Relaxed structures: Pm-3m NiAl(110) on P6/mmm ScB2(10-11)

9 cells of NiAl(110) on 8 of ScB2(10-11), with [2-21] along [10-1-2]; the film is strained by +4.0% and +3.7% in the plane and −1.9% along its normal. The learned potential PET-MAD placed the film on the substrate, for up to three pairs of terminations. DFT then relaxed up to 6 Å on each side of the interface, with the rest of the substrate held and the rest of the film rigid, and the same atoms of each slab alone.

The interface (54 Al, 96 B, 54 Ni and 48 Sc atoms), relaxed in r2SCAN+rVV10:
252
Lattice="0 8.9147 0 -12.5732 0 0 0 0 36" pbc="T T F"
B -12.57 2.534 6.524
B -9.427 2.534 6.524
B -6.284 2.534 6.524
B -3.14 2.534 6.524
B -10.998 6.991 6.524
B -7.855 6.991 6.524
B -4.712 6.991 6.524
B -1.569 6.991 6.524
Sc -11.001 0.629 6.616
Sc -7.858 0.629 6.616
Sc -4.715 0.629 6.616
Sc -1.571 0.629 6.616
Sc -9.43 5.087 6.616
Sc -6.286 5.087 6.616
Sc -3.143 5.087 6.616
Sc 0 5.087 6.616
B -10.998 3.102 6.982
B -7.855 3.102 6.982
B -4.712 3.102 6.982
B -1.568 3.102 6.982
B -12.57 7.56 6.982
B -9.427 7.56 6.982
B -6.283 7.56 6.982
B -3.14 7.56 6.982
B -11 4.272 8.452
B -7.857 4.272 8.452
B -4.714 4.272 8.452
B -1.57 4.272 8.452
B -9.429 8.729 8.452
B -6.285 8.729 8.452
B -3.142 8.729 8.452
B 0.001 8.729 8.452
Sc -9.43 2.298 8.874
Sc -6.287 2.298 8.874
Sc -3.143 2.298 8.874
Sc 0 2.298 8.874
Sc -11.002 6.755 8.874
Sc -7.858 6.755 8.874
Sc -4.715 6.755 8.874
Sc -1.572 6.755 8.874
B -11.002 0.341 9.16
B -7.859 0.341 9.16
B -4.715 0.341 9.16
B -1.572 0.341 9.16
B -9.43 4.798 9.16
B -6.287 4.798 9.16
B -3.144 4.798 9.16
B 0 4.798 9.16
B -11 1.428 10.619
B -7.857 1.428 10.619
B -4.714 1.428 10.619
B -1.57 1.428 10.619
B -9.429 5.885 10.619
B -6.285 5.885 10.619
B -3.142 5.885 10.619
B 0.001 5.885 10.619
Sc -11.002 3.941 10.97
Sc -7.859 3.941 10.97
Sc -4.716 3.941 10.97
Sc -1.572 3.941 10.97
Sc -9.431 8.399 10.97
Sc -6.287 8.399 10.97
Sc -3.144 8.399 10.97
Sc -0.001 8.399 10.97
B -9.43 1.976 11.326
B -6.287 1.976 11.326
B -3.143 1.976 11.326
B 0 1.976 11.326
B -11.002 6.433 11.326
B -7.858 6.433 11.326
B -4.715 6.433 11.326
B -1.572 6.433 11.326
B -9.43 3.084 12.763
B -6.287 3.084 12.763
B -3.143 3.084 12.763
B 0 3.084 12.763
B -11.002 7.541 12.763
B -7.858 7.541 12.763
B -4.715 7.541 12.763
B -1.572 7.541 12.763
Sc -10.996 1.14 13.136
Sc -7.86 1.141 13.144
Sc -4.721 1.138 13.133
Sc -1.574 1.136 13.121
Sc -12.569 5.595 13.126
Sc -9.427 5.595 13.144
Sc -6.294 5.593 13.136
Sc -3.149 5.594 13.117
B -10.992 3.631 13.478
B -7.862 3.638 13.494
B -4.721 3.633 13.476
B -1.575 3.633 13.462
B -12.569 8.091 13.471
B -9.427 8.099 13.483
B -6.29 8.096 13.488
B -3.15 8.092 13.47
B -9.43 0.295 14.926
B -6.286 0.296 14.926
B -3.148 0.285 14.892
B -0.003 0.286 14.878
B -10.999 4.737 14.897
B -7.86 4.75 14.94
B -4.72 4.743 14.89
B -1.576 4.734 14.862
Sc -1.585 7.25 15.233
Sc -9.428 2.792 15.318
Sc -6.284 2.805 15.292
Sc -3.145 2.78 15.266
Sc -0.011 2.786 15.259
Sc -11.001 7.245 15.287
Sc -7.863 7.263 15.286
Sc -4.713 7.254 15.268
B -11.018 0.83 15.621
B -4.71 0.83 15.628
B -1.577 0.832 15.579
B -6.279 5.296 15.639
B -3.149 5.276 15.573
B -0.004 5.278 15.578
B -7.846 0.841 15.672
B -9.441 5.281 15.658
B -1.587 1.915 17.024
B -11.034 1.964 17.047
B -4.69 1.953 17.042
B -6.266 6.448 17.037
B -3.144 6.393 16.987
B -0.031 6.427 16.967
B -7.842 2.011 17.102
B -9.452 6.425 17.095
Sc -0.043 0.005 17.338
Sc -1.596 4.477 17.314
Sc -9.458 0.012 17.416
Sc -11.056 4.482 17.38
Sc -4.662 4.473 17.415
Sc -3.126 8.895 17.407
Sc -6.275 0.018 17.485
Sc -7.851 4.493 17.508
B -1.573 6.939 17.581
B -3.117 2.504 17.716
B -0.031 2.545 17.673
B -6.217 2.571 17.711
B -7.84 6.968 17.657
B -4.667 6.991 17.709
B -9.475 2.453 17.794
B -11.085 6.975 17.755
Ni -0.288 6.387 19.07
Ni -11.484 1.77 19.193
Al -1.492 1.557 19.287
Al -2.927 6.074 19.264
Al -4.603 1.679 19.384
Al -6.05 6.386 19.402
Ni -2.865 3.564 19.523
Al -7.355 2.338 19.595
Al -0.154 4.04 19.624
Ni -10.449 5.894 19.594
Ni -4.331 8.067 19.556
Ni -5.607 3.913 19.676
Al -8.528 7.436 19.743
Al -11.229 8.291 19.659
Ni -9.244 0.965 19.84
Al -9.836 3.508 19.756
Ni -6.637 0.019 19.991
Ni -7.939 4.973 20.016
Ni -0.362 0.262 21.272
Ni -3.025 1.108 21.279
Ni -1.695 5.15 21.319
Ni -4.412 6.003 21.37
Al -2.383 7.632 21.385
Al -12.158 6.512 21.474
Al -10.793 1.574 21.593
Ni -5.863 2.006 21.619
Al -3.858 3.549 21.611
Ni -11.45 4.031 21.635
Al -1.069 2.654 21.663
Ni -8.569 3.005 21.715
Al -9.382 5.532 21.739
Ni -7.144 6.962 21.687
Ni -10.01 7.969 21.678
Al -5.082 8.484 21.713
Al -7.973 0.544 21.792
Al -6.482 4.507 21.762
Al -1.67 0.582 23.458
Al -4.397 1.535 23.542
Al -0.324 4.581 23.528
Al -3.044 5.525 23.47
Ni -1.029 7.011 23.459
Al -11.537 8.518 23.502
Ni -6.482 0.041 23.606
Ni -9.435 1.059 23.588
Ni -12.165 2.086 23.561
Al -7.211 2.516 23.63
Ni -2.399 3.045 23.618
Al -10.059 3.545 23.596
Ni -5.093 4.002 23.636
Ni -7.92 5.013 23.604
Ni -10.834 6.069 23.561
Al -5.758 6.481 23.583
Al -8.632 7.481 23.617
Ni -3.672 7.972 23.598
Al -7.947 0.566 25.539
Al -10.741 1.556 25.539
Al -0.961 2.547 25.539
Al -3.755 3.538 25.539
Al -6.549 4.528 25.539
Al -9.344 5.519 25.539
Al -12.137 6.509 25.539
Al -2.358 7.5 25.539
Al -5.152 8.49 25.539
Ni -0.264 0.07 25.553
Ni -3.058 1.061 25.553
Ni -5.852 2.051 25.553
Ni -8.646 3.042 25.553
Ni -11.44 4.032 25.553
Ni -1.661 5.023 25.553
Ni -4.455 6.013 25.553
Ni -7.249 7.004 25.553
Ni -10.043 7.994 25.553
Ni -6.549 0.076 27.478
Al -1.661 0.568 27.529
Ni -9.343 1.066 27.478
Al -4.455 1.559 27.529
Ni -12.137 2.057 27.478
Al -7.249 2.549 27.529
Ni -2.358 3.047 27.478
Al -10.043 3.54 27.529
Ni -5.152 4.038 27.478
Al -0.264 4.53 27.529
Ni -7.946 5.028 27.478
Al -3.058 5.521 27.529
Ni -10.74 6.019 27.478
Al -5.852 6.511 27.529
Ni -0.961 7.009 27.478
Al -8.646 7.502 27.529
Ni -3.755 8 27.478
Al -11.44 8.492 27.529
Ni -0.261 0.078 29.399
Ni -3.055 1.069 29.399
Ni -5.849 2.059 29.399
Ni -8.643 3.05 29.399
Ni -11.438 4.04 29.399
Ni -1.658 5.031 29.399
Ni -4.452 6.021 29.399
Ni -7.246 7.012 29.399
Ni -10.04 8.002 29.399
Al -7.947 0.572 29.511
Al -10.741 1.563 29.511
Al -0.962 2.553 29.511
Al -3.756 3.544 29.511
Al -6.55 4.535 29.511
Al -9.344 5.525 29.511
Al -12.138 6.516 29.511
Al -2.359 7.506 29.511
Al -5.153 8.496 29.511

The strained slab of Pm-3m NiAl(110) alone (54 Al and 54 Ni atoms), relaxed in r2SCAN+rVV10:
108
Lattice="0 8.9147 0 -12.5732 0 0 0 0 23.04" pbc="T T F"
Al -1.689 0.58 6.55
Al -4.483 1.57 6.55
Al -7.277 2.561 6.55
Al -10.072 3.551 6.55
Al -0.292 4.542 6.55
Al -3.087 5.532 6.55
Al -5.88 6.523 6.55
Al -8.675 7.513 6.55
Al -11.469 8.504 6.55
Ni -6.579 0.084 6.688
Ni -9.373 1.075 6.688
Ni -12.167 2.066 6.688
Ni -2.387 3.056 6.688
Ni -5.182 4.047 6.688
Ni -7.976 5.037 6.688
Ni -10.77 6.028 6.688
Ni -0.991 7.018 6.688
Ni -3.785 8.009 6.688
Ni -0.292 0.082 8.582
Al -7.976 0.578 8.554
Ni -3.087 1.073 8.581
Al -10.77 1.569 8.554
Ni -5.881 2.063 8.582
Al -0.991 2.559 8.554
Ni -8.675 3.054 8.581
Al -3.785 3.55 8.553
Ni -11.469 4.045 8.582
Al -6.579 4.54 8.554
Ni -1.69 5.035 8.581
Al -9.373 5.531 8.554
Ni -4.483 6.025 8.581
Al -12.167 6.521 8.554
Ni -7.278 7.016 8.582
Al -2.388 7.512 8.554
Ni -10.072 8.007 8.582
Al -5.182 8.502 8.554
Ni -6.579 0.082 10.53
Al -1.689 0.578 10.539
Ni -9.373 1.073 10.53
Al -4.483 1.569 10.539
Ni -12.167 2.064 10.53
Al -7.277 2.559 10.539
Ni -2.388 3.054 10.529
Al -10.071 3.55 10.539
Ni -5.182 4.044 10.53
Al -0.292 4.54 10.539
Ni -7.976 5.035 10.53
Al -3.086 5.531 10.539
Ni -10.77 6.025 10.53
Al -5.88 6.521 10.539
Ni -0.991 7.016 10.53
Al -8.675 7.512 10.539
Ni -3.785 8.007 10.53
Al -11.468 8.502 10.54
Ni -0.292 0.083 12.515
Al -7.975 0.579 12.502
Ni -3.086 1.074 12.515
Al -10.769 1.569 12.502
Ni -5.88 2.064 12.515
Al -0.99 2.56 12.502
Ni -8.674 3.055 12.515
Al -3.784 3.551 12.502
Ni -11.468 4.045 12.515
Al -6.578 4.541 12.502
Ni -1.689 5.036 12.515
Al -9.372 5.532 12.502
Ni -4.483 6.027 12.515
Al -12.166 6.522 12.502
Ni -7.277 7.017 12.515
Al -2.387 7.513 12.502
Ni -10.071 8.008 12.515
Al -5.181 8.503 12.502
Ni -6.577 0.089 14.441
Ni -9.371 1.079 14.441
Ni -12.165 2.07 14.441
Ni -2.386 3.06 14.441
Ni -5.18 4.051 14.441
Ni -7.974 5.041 14.441
Ni -10.768 6.032 14.441
Ni -0.989 7.022 14.441
Ni -3.783 8.013 14.441
Al -1.689 0.581 14.492
Al -4.483 1.572 14.492
Al -7.278 2.562 14.492
Al -10.072 3.553 14.492
Al -0.292 4.543 14.492
Al -3.087 5.534 14.492
Al -5.881 6.524 14.492
Al -8.675 7.515 14.492
Al -11.469 8.505 14.492
Ni -0.289 0.091 16.362
Ni -3.084 1.082 16.362
Ni -5.878 2.072 16.362
Ni -8.672 3.063 16.362
Ni -11.466 4.053 16.362
Ni -1.687 5.044 16.362
Ni -4.481 6.034 16.362
Ni -7.275 7.025 16.362
Ni -10.069 8.015 16.362
Al -7.975 0.586 16.474
Al -10.769 1.576 16.474
Al -0.99 2.567 16.474
Al -3.784 3.557 16.474
Al -6.578 4.548 16.474
Al -9.372 5.538 16.474
Al -12.166 6.529 16.474
Al -2.387 7.519 16.474
Al -5.181 8.51 16.474
